Relaxed structures from a DFT study of an adlayer of MeCp on Rh(111)

They can include metastable forms and reference structures, such as a clean host or a free molecule. Learned potentials proposed many of the starting structures, and made any amorphous part.

A slab (C42H49Rh100), relaxed in rev-vdW-DF2 with the first 50 atoms held:
191
Lattice="13.4753 0 0 -6.7377 11.67 0 0 0 27.5" pbc="T T F"
Rh 0 1.556 6
Rh 2.695 1.556 6
Rh 5.39 1.556 6
Rh 8.085 1.556 6
Rh 10.78 1.556 6
Rh -1.347 3.89 6
Rh 1.348 3.89 6
Rh 4.043 3.89 6
Rh 6.738 3.89 6
Rh 9.433 3.89 6
Rh -2.695 6.224 6
Rh 0 6.224 6
Rh 2.695 6.224 6
Rh 5.39 6.224 6
Rh 8.085 6.224 6
Rh -4.043 8.558 6
Rh -1.347 8.558 6
Rh 1.348 8.558 6
Rh 4.043 8.558 6
Rh 6.738 8.558 6
Rh -5.39 10.892 6
Rh -2.695 10.892 6
Rh 0 10.892 6
Rh 2.695 10.892 6
Rh 5.39 10.892 6
Rh 1.348 0.778 8.2
Rh 4.043 0.778 8.2
Rh 6.738 0.778 8.2
Rh 9.433 0.778 8.2
Rh 12.128 0.778 8.2
Rh 0 3.112 8.2
Rh 2.695 3.112 8.2
Rh 5.39 3.112 8.2
Rh 8.085 3.112 8.2
Rh 10.78 3.112 8.2
Rh -1.347 5.446 8.2
Rh 1.348 5.446 8.2
Rh 4.043 5.446 8.2
Rh 6.738 5.446 8.2
Rh 9.433 5.446 8.2
Rh -2.695 7.78 8.2
Rh 0 7.78 8.2
Rh 2.695 7.78 8.2
Rh 5.39 7.78 8.2
Rh 8.085 7.78 8.2
Rh -4.043 10.114 8.2
Rh -1.347 10.114 8.2
Rh 1.348 10.114 8.2
Rh 4.043 10.114 8.2
Rh 6.738 10.114 8.2
Rh -2.688 4.659 10.349
Rh 6.734 7.009 10.348
Rh 2.702 0.011 10.355
Rh 5.402 0.002 10.377
Rh 8.096 0.018 10.391
Rh -1.339 2.318 10.403
Rh 1.331 2.323 10.379
Rh 4.046 2.333 10.396
Rh 6.747 2.331 10.382
Rh 9.436 2.333 10.368
Rh -0.013 4.659 10.385
Rh 2.7 4.657 10.386
Rh 5.377 4.672 10.386
Rh 8.079 4.678 10.35
Rh -1.329 6.996 10.373
Rh 1.34 6.99 10.38
Rh 4.036 7.018 10.397
Rh 9.427 7.004 10.378
Rh -5.375 9.334 10.365
Rh -2.684 9.335 10.371
Rh 0.015 9.34 10.367
Rh 2.696 9.335 10.369
Rh 5.368 9.343 10.377
Rh 4.025 11.662 10.381
Rh 6.735 11.669 10.371
Rh 1.323 3.876 12.505
Rh 6.726 3.913 12.465
Rh 9.365 3.971 12.536
Rh -2.68 6.226 12.459
Rh 2.689 6.187 12.51
Rh 1.336 8.521 12.524
Rh 6.732 8.577 12.453
Rh -2.668 10.895 12.514
Rh -0.008 10.933 12.512
Rh 5.377 10.895 12.514
Rh 5.379 1.539 12.597
Rh 10.763 1.541 12.555
Rh 2.656 1.556 12.567
Rh -1.411 3.855 12.613
Rh 5.378 6.218 12.591
Rh 8.045 6.263 12.623
Rh -4.016 8.557 12.613
Rh -1.333 8.584 12.565
Rh -5.369 10.847 12.557
Rh 4.017 3.859 12.657
Rh 0.004 6.182 12.701
Rh 2.689 10.884 12.665
Rh -0.026 1.536 12.788
Rh 8.132 1.568 12.763
Rh 4.038 8.576 12.796
H 5.358 7.493 14.284
H 6.406 1.95 14.373
H 0.041 4.509 14.416
H -1.114 7.868 14.374
C 11.05 3.419 14.532
H 5.139 4.251 14.45
H -3.583 7.235 14.485
H 7.866 7.745 14.517
C -4.561 11.38 14.537
C 2.095 1.167 14.564
C 10.494 2.045 14.562
C 8.693 3.553 14.567
C 9.906 4.316 14.555
C 1.639 8.715 14.566
C 1.708 10.18 14.573
C -5.893 10.837 14.592
C -0.086 0.302 14.652
C 8.994 2.12 14.725
C 5.963 6.637 14.679
C 3.029 8.247 14.706
C -1.881 8.655 14.66
C 3.082 10.578 14.734
C 0.68 1.517 14.823
C 5.356 2.036 14.76
C 4.67 3.322 14.829
C 0.203 5.544 14.796
C 7.424 6.762 14.752
C -3.273 8.24 14.809
H -3.656 10.847 14.835
H 0.856 10.811 14.841
H 7.739 3.967 14.9
H 9.971 5.354 14.863
C 3.903 9.368 14.913
H 2.428 5.358 15.047
H 7.331 9.85 14.976
H 12.399 0.198 15.087
H 2.852 1.74 15.085
H -1.552 3.671 15.134
H 3.246 7.267 15.121
H 0.84 8.187 15.092
H 11.029 1.341 15.205
H 3.382 11.499 15.216
C 1.489 5.698 15.486
H -1.866 6.004 15.624
C -0.792 6.003 15.77
C 5.538 5.962 15.838
C -1.565 9.454 15.787
C 5.009 1.309 15.929
H 0.888 3.4 15.931
H 5.733 8.632 15.907
C 8.439 1.562 16.033
C 0.411 2.415 16.003
C 3.936 3.317 16.041
C 7.798 6.127 15.986
C -3.728 8.773 16.049
C 4.935 9.375 16.019
H -0.587 9.873 16.016
H 8.431 0.47 16.113
H 4.507 5.755 16.098
H 5.377 0.316 16.179
H 7.421 1.922 16.224
H -0.656 2.536 16.22
H 5.386 10.362 16.16
H 3.288 4.103 16.42
H 8.801 6.083 16.407
H -4.707 8.611 16.498
C 6.661 5.627 16.63
C 4.167 2.11 16.729
C 1.285 6.244 16.733
C -2.676 9.48 16.657
H 0.853 1.912 16.884
H 9.077 1.942 16.855
C -0.144 6.439 16.894
H 4.412 9.127 16.961
H 6.375 3.802 17.731
H 3.242 6.101 17.671
H 2.504 7.711 17.74
C 2.284 6.628 17.779
H -0.616 6.86 17.784
C 6.632 4.86 17.914
H 2.783 1.022 17.984
C 3.573 1.787 18.064
C -2.685 10.022 18.051
H -1.932 10.809 18.191
H -3.669 10.429 18.326
H 7.606 4.893 18.422
H 3.122 2.684 18.513
H 5.869 5.255 18.604
H 4.325 1.397 18.767
H 1.898 6.418 18.788
H -2.454 9.22 18.774
